Relaxed surfaces of Cs2CoBr4 (Pnma)

Miller indices refer to the conventional cell with roughly a = 10.1 Å, b = 7.7 Å, c = 13.4 Å. A slab's termination, or an adsorbate's site, needn't be the most stable one. Unless it was free, the lattice is the bulk crystal's, which may come from another functional.

A (001) slab (32 Br, 8 Co and 16 Cs atoms), relaxed in r2SCAN+rVV10:
56
Lattice="10.1563 0 0 0 15.213 0 0 0 27.3675" pbc="T T F"
Cs 4.725 5.704 8.141
Cs 4.725 13.31 8.141
Br 1.712 3.853 8.374
Br 1.712 7.555 8.375
Br 1.712 11.46 8.374
Br 1.712 15.161 8.375
Br 5.115 1.902 8.983
Br 5.115 9.508 8.983
Br 8.166 5.706 9.065
Br 8.166 13.312 9.065
Co 2.708 1.901 9.292
Cs 8.911 1.902 9.344
Co 2.708 9.507 9.292
Cs 8.911 9.509 9.344
Co 7.463 5.706 11.345
Co 7.463 13.312 11.345
Br 1.937 1.901 11.586
Br 1.937 9.508 11.586
Cs 1.404 5.705 11.73
Br 5.093 5.706 11.727
Cs 1.404 13.311 11.73
Br 5.093 13.312 11.727
Br 8.41 0.003 12.431
Br 8.41 3.801 12.431
Br 8.41 7.61 12.431
Br 8.41 11.408 12.431
Cs 5.329 1.902 12.591
Cs 5.329 9.509 12.591
Cs 0.251 1.902 14.777
Cs 0.251 9.509 14.777
Br 3.332 0.003 14.936
Br 3.332 3.801 14.936
Br 3.332 7.61 14.936
Br 3.332 11.408 14.936
Br 0.015 5.706 15.64
Cs 6.482 5.705 15.637
Br 0.015 13.312 15.64
Cs 6.482 13.311 15.637
Br 7.015 1.901 15.781
Br 7.015 9.508 15.781
Co 2.385 5.706 16.023
Co 2.385 13.312 16.023
Cs 3.833 1.902 18.023
Cs 3.833 9.509 18.023
Co 7.787 1.901 18.075
Co 7.787 9.507 18.075
Br 3.088 5.706 18.303
Br 3.088 13.312 18.303
Br 0.037 1.902 18.384
Br 0.037 9.508 18.384
Br 6.79 3.853 18.994
Br 6.79 7.555 18.993
Br 6.79 11.46 18.994
Br 6.79 15.161 18.993
Cs 9.803 5.704 19.226
Cs 9.803 13.31 19.226

A (010) slab (32 Br, 8 Co and 16 Cs atoms), relaxed in r2SCAN+rVV10:
56
Lattice="10.1563 0 0 0 13.2201 0 0 0 31.6784" pbc="T T F"
Br 8.298 2.211 8.413
Br 3.22 4.399 8.413
Br 3.154 7.872 10.202
Cs 9.965 8.87 10.185
Cs 4.887 10.961 10.185
Br 8.232 11.959 10.202
Co 7.466 1.016 10.26
Cs 1.348 1.841 10.271
Cs 6.426 4.769 10.271
Co 2.388 5.594 10.26
Br 5.076 1.252 10.506
Br 10.154 5.358 10.506
Br 6.786 8.323 11.672
Br 1.708 11.507 11.672
Br 8.41 1.979 12.262
Br 3.332 4.631 12.262
Co 7.749 7.62 13.749
Co 2.671 12.21 13.749
Br 10.111 8.052 13.784
Br 5.033 11.778 13.784
Cs 3.706 7.901 13.927
Cs 8.784 11.929 13.927
Br 1.878 1.222 14.042
Br 6.956 5.388 14.042
Cs 5.316 2.176 14.094
Cs 0.238 4.434 14.094
Br 6.862 8.811 15.61
Br 1.784 11.019 15.61
Br 8.373 2.2 16.068
Br 3.295 4.41 16.068
Br 3.2 7.832 17.638
Cs 9.918 8.786 17.585
Cs 4.84 11.044 17.585
Br 8.278 11.998 17.638
Cs 1.372 1.292 17.753
Cs 6.45 5.318 17.753
Co 7.486 1.01 17.93
Br 5.124 1.442 17.894
Br 0.045 5.168 17.894
Co 2.408 5.6 17.93
Br 6.823 8.588 19.417
Br 1.745 11.242 19.417
Br 8.448 1.714 20.007
Br 3.37 4.897 20.007
Br 0.002 7.863 21.173
Br 5.08 11.968 21.173
Co 7.768 7.626 21.419
Cs 3.73 8.451 21.408
Cs 8.808 11.38 21.408
Co 2.69 12.205 21.419
Br 1.924 1.262 21.478
Cs 5.27 2.259 21.494
Cs 0.191 4.351 21.494
Br 7.003 5.348 21.478
Br 6.935 8.821 23.266
Br 1.857 11.009 23.266

A (210) slab (64 Br, 16 Co and 32 Cs atoms), relaxed in r2SCAN+rVV10:
112
Lattice="13.2201 0 0 0 18.2917 0 0 0 34.6605" pbc="T T F"
Br 10.451 7.859 8.375
Br 9.377 17.004 8.375
Br 5.635 0.077 9.372
Br 0.974 9.223 9.372
Cs 11.219 4.735 9.732
Cs 8.61 13.881 9.732
Co 11.907 8.942 9.929
Co 7.922 18.088 9.929
Br 1.613 4.448 10.104
Br 4.996 13.594 10.104
Br 8.866 1.971 10.304
Br 10.963 11.117 10.305
Cs 8.061 8.635 11.017
Cs 11.768 17.781 11.017
Cs 5.14 3.25 11.095
Cs 1.468 12.396 11.095
Br 2.024 0.857 11.601
Br 4.584 10.003 11.601
Co 1.143 3.044 11.974
Br 11.717 7.702 12.039
Co 5.465 12.19 11.974
Br 8.111 16.848 12.039
Br 8.553 5.082 12.219
Cs 2.094 7.443 12.226
Br 11.275 14.227 12.219
Cs 4.514 16.589 12.226
Br 12.054 2.785 12.587
Br 7.774 11.931 12.587
Br 5.322 6.444 13.519
Br 1.286 15.59 13.519
Cs 8.847 1.787 13.91
Br 2.102 4.093 13.884
Cs 10.982 10.933 13.91
Br 4.506 13.239 13.884
Co 7.604 6.107 14.145
Co 12.225 15.253 14.145
Br 5.235 1.553 14.239
Br 1.373 10.699 14.239
Br 8.528 8.261 14.573
Br 11.301 17.407 14.572
Cs 11.881 5.567 15.1
Cs 7.947 14.713 15.099
Cs 1.469 0.759 15.357
Cs 5.139 9.905 15.357
Br 2.026 7.252 15.879
Br 4.582 16.398 15.878
Br 8.061 4.779 16.105
Br 11.767 13.925 16.105
Co 5.623 0.222 16.197
Co 0.985 9.368 16.198
Cs 4.472 4.623 16.495
Cs 2.136 13.769 16.495
Br 11.249 2.183 16.603
Br 8.579 11.328 16.603
Br 11.924 8.972 16.761
Br 7.905 18.117 16.761
Br 1.295 3.681 17.9
Br 5.314 12.827 17.899
Br 4.639 1.324 18.058
Br 1.969 10.47 18.058
Cs 8.746 8.03 18.165
Cs 11.082 17.176 18.165
Co 12.234 3.285 18.463
Co 7.595 12.43 18.463
Br 5.157 7.873 18.555
Br 1.451 17.019 18.555
Br 11.192 5.401 18.782
Br 8.636 14.546 18.782
Cs 8.079 2.748 19.303
Cs 11.749 11.894 19.303
Cs 1.337 7.086 19.561
Cs 5.271 16.232 19.561
Br 4.691 4.392 20.088
Br 1.918 13.537 20.088
Br 11.845 1.953 20.421
Br 7.983 11.099 20.421
Co 5.615 6.546 20.515
Co 0.994 15.691 20.515
Cs 2.237 1.72 20.751
Br 11.116 8.559 20.777
Cs 4.372 10.866 20.751
Br 8.712 17.705 20.776
Br 7.896 6.208 21.142
Br 11.932 15.354 21.142
Br 5.444 0.721 22.074
Br 1.164 9.867 22.074
Cs 11.124 5.209 22.435
Br 4.665 7.571 22.441
Cs 8.704 14.355 22.434
Br 1.943 16.717 22.441
Br 1.501 4.95 22.621
Br 5.107 14.096 22.621
Co 7.753 0.462 22.687
Co 12.075 9.608 22.687
Br 8.635 2.65 23.059
Br 11.194 11.796 23.06
Cs 11.751 0.256 23.565
Cs 5.158 4.018 23.643
Cs 8.078 9.403 23.566
Cs 1.45 13.163 23.643
Br 2.256 1.536 24.356
Br 4.353 10.681 24.356
Br 11.606 8.204 24.557
Br 8.223 17.35 24.557
Co 1.312 3.711 24.731
Co 5.297 12.856 24.731
Cs 2 7.917 24.929
Cs 4.609 17.063 24.929
Br 12.245 3.43 25.288
Br 7.584 12.576 25.288
Br 2.767 4.794 26.285
Br 3.841 13.939 26.285

A (102) slab (64 Br, 16 Co and 32 Cs atoms), relaxed in r2SCAN+rVV10 with the first 44 atoms held:
112
Lattice="15.213 0 0 0 24.2357 0 0 0 28.2257" pbc="T T F"
Co 5.705 18.524 11.928
Co 13.311 18.524 11.928
Br 3.846 13.158 12.106
Br 7.564 13.158 12.106
Br 11.452 13.158 12.106
Br 15.17 13.158 12.106
Cs 1.902 20.97 12.146
Cs 9.508 20.97 12.146
Br 5.705 2.803 12.503
Br 13.311 2.803 12.503
Br 5.705 20.716 12.909
Br 13.311 20.716 12.909
Cs 1.902 2.209 13.045
Cs 9.508 2.209 13.045
Cs 1.902 16.149 13.249
Cs 9.508 16.149 13.249
Br 5.705 16.639 13.395
Br 13.311 16.639 13.395
Cs 1.902 9.777 13.73
Cs 9.508 9.777 13.73
Br 1.902 5.615 14.107
Br 9.508 5.615 14.107
Br 5.705 10.109 14.119
Br 13.311 10.109 14.119
Cs 5.705 5.946 14.496
Cs 13.311 5.946 14.496
Br 1.902 23.32 14.831
Br 9.508 23.32 14.831
Cs 5.705 23.81 14.976
Cs 13.311 23.81 14.976
Cs 5.705 13.515 15.181
Cs 13.311 13.515 15.181
Br 1.902 19.243 15.317
Br 9.508 19.243 15.317
Br 1.902 12.921 15.722
Br 9.508 12.921 15.722
Br 0.043 2.566 16.12
Br 3.761 2.566 16.12
Br 7.649 2.566 16.12
Br 11.367 2.566 16.12
Cs 5.705 18.989 16.079
Cs 13.311 18.989 16.079
Co 1.902 21.436 16.298
Co 9.508 21.436 16.298
Br 5.705 1.8 8.509
Br 13.311 1.8 8.509
Cs 1.903 1.159 8.575
Cs 9.51 1.159 8.575
Br 1.901 14.587 9.077
Br 9.507 14.587 9.077
Cs 5.706 5.07 9.757
Cs 13.312 5.07 9.757
Cs 5.705 15.34 9.812
Cs 13.311 15.34 9.812
Br 1.901 10.615 9.944
Br 9.508 10.615 9.944
Br 1.902 4.423 10.147
Br 9.508 4.423 10.147
Cs 5.704 10.507 10.541
Cs 13.311 10.507 10.541
Br 0.068 18.222 10.627
Br 3.735 18.223 10.627
Br 7.675 18.222 10.627
Br 11.341 18.223 10.627
Co 1.901 12.878 10.705
Co 9.508 12.878 10.705
Co 5.705 1.054 10.822
Co 13.311 1.054 10.822
Br 0.036 23.979 11.187
Br 3.768 23.978 11.188
Br 7.643 23.979 11.187
Br 11.374 23.978 11.188
Br 3.883 7.505 11.53
Br 7.528 7.505 11.531
Br 11.489 7.505 11.53
Br 15.134 7.505 11.531
Co 1.902 6.218 11.786
Co 9.508 6.218 11.786
Co 5.705 9.506 16.439
Co 13.311 9.506 16.439
Br 0.079 8.218 16.695
Br 3.724 8.219 16.696
Br 7.685 8.218 16.695
Br 11.33 8.219 16.696
Br 3.839 15.981 17.038
Br 7.57 15.981 17.038
Br 11.445 15.981 17.038
Br 15.177 15.981 17.038
Co 1.902 14.669 17.403
Co 9.508 14.669 17.403
Co 5.705 2.846 17.52
Co 13.312 2.846 17.52
Br 3.872 21.737 17.599
Br 7.538 21.737 17.599
Br 11.478 21.737 17.599
Br 15.145 21.737 17.599
Cs 1.902 5.216 17.685
Cs 9.509 5.216 17.685
Br 5.705 11.3 18.079
Br 13.311 11.3 18.079
Br 5.705 5.108 18.282
Br 13.312 5.108 18.282
Cs 1.902 0.384 18.414
Cs 9.508 0.384 18.414
Cs 1.901 10.654 18.469
Cs 9.507 10.654 18.469
Br 5.706 1.137 19.149
Br 13.312 1.137 19.149
Br 1.902 13.924 19.716
Br 9.508 13.924 19.716
Cs 5.703 14.564 19.65
Cs 13.31 14.564 19.65

A (011) slab (64 Br, 16 Co and 32 Cs atoms), relaxed in r2SCAN+rVV10 with the first 56 atoms held:
112
Lattice="10.1563 0 0 0 30.5044 0 0 0 28.4527" pbc="T T F"
Br 0.04 7.352 11.875
Cs 6.475 7.391 11.897
Br 5.038 14.978 11.875
Cs 8.76 15.017 11.897
Br 0.04 22.604 11.875
Cs 6.475 22.643 11.897
Br 5.038 30.23 11.875
Cs 8.76 30.269 11.897
Br 8.422 3.643 11.984
Br 6.812 11.269 11.984
Br 8.422 18.895 11.984
Br 6.812 26.521 11.984
Co 2.666 0.05 12.061
Co 2.412 7.676 12.061
Co 2.666 15.302 12.061
Co 2.412 22.928 12.061
Br 1.887 2.006 13.187
Br 3.344 5.837 13.246
Br 3.192 9.633 13.187
Br 1.734 13.463 13.246
Br 1.887 17.259 13.187
Br 3.344 21.09 13.246
Br 3.192 24.885 13.187
Br 1.734 28.716 13.246
Cs 5.32 2.845 13.67
Cs 9.914 10.472 13.67
Cs 5.32 18.098 13.67
Cs 9.914 25.724 13.67
Cs 0.242 4.781 14.783
Cs 4.836 12.407 14.783
Cs 0.242 20.033 14.783
Cs 4.836 27.659 14.783
Br 8.422 1.789 15.206
Br 6.812 9.415 15.206
Br 8.422 17.041 15.206
Br 6.812 24.667 15.206
Br 6.965 5.62 15.266
Br 8.27 13.246 15.266
Br 6.965 20.872 15.266
Br 8.27 28.498 15.266
Co 7.744 7.577 16.392
Co 7.49 15.203 16.392
Co 7.744 22.829 16.392
Co 7.49 30.455 16.392
Br 3.344 3.983 16.469
Br 1.734 11.609 16.469
Br 3.344 19.235 16.469
Br 1.734 26.861 16.469
Cs 1.397 0.235 16.556
Br 5.118 0.274 16.578
Cs 3.682 7.861 16.556
Br 10.117 7.9 16.578
Cs 1.397 15.488 16.556
Br 5.118 15.527 16.578
Cs 3.682 23.114 16.556
Br 10.117 23.153 16.578
Cs 4.996 0.843 8.344
Cs 0.082 8.469 8.345
Cs 4.996 16.095 8.344
Cs 0.082 23.722 8.345
Br 8.494 5.521 8.578
Br 6.736 13.145 8.576
Br 8.494 20.774 8.578
Br 6.736 28.397 8.576
Br 8.341 1.693 8.747
Br 6.893 9.317 8.748
Br 8.341 16.945 8.747
Br 6.893 24.57 8.748
Br 1.82 0.151 9.825
Co 7.541 3.69 9.754
Br 3.259 7.778 9.825
Co 7.692 11.316 9.754
Br 1.82 15.403 9.825
Co 7.541 18.943 9.754
Br 3.259 23.03 9.825
Co 7.692 26.568 9.754
Br 5.149 3.929 10.042
Br 10.084 11.556 10.041
Br 5.149 19.181 10.042
Br 10.084 26.808 10.041
Cs 1.406 4.089 10.24
Cs 3.671 11.715 10.24
Cs 1.406 19.341 10.24
Cs 3.671 26.967 10.24
Cs 6.485 3.537 18.212
Cs 8.75 11.164 18.213
Cs 6.485 18.79 18.212
Cs 8.75 26.416 18.213
Br 0.072 3.696 18.412
Br 5.007 11.323 18.411
Br 0.072 18.948 18.412
Br 5.007 26.575 18.411
Br 6.897 7.475 18.628
Br 8.336 15.101 18.628
Br 6.897 22.727 18.628
Br 8.336 30.354 18.628
Co 2.464 3.936 18.699
Co 2.615 11.562 18.698
Co 2.464 19.189 18.699
Co 2.615 26.814 18.698
Br 3.263 5.935 19.704
Br 1.815 13.56 19.705
Br 3.263 21.187 19.704
Br 1.815 28.812 19.705
Br 3.42 2.107 19.877
Br 1.662 9.731 19.875
Br 3.42 17.36 19.877
Br 1.662 24.983 19.875
Cs 10.074 6.783 20.108
Cs 5.16 14.409 20.108
Cs 10.074 22.035 20.108
Cs 5.16 29.661 20.108
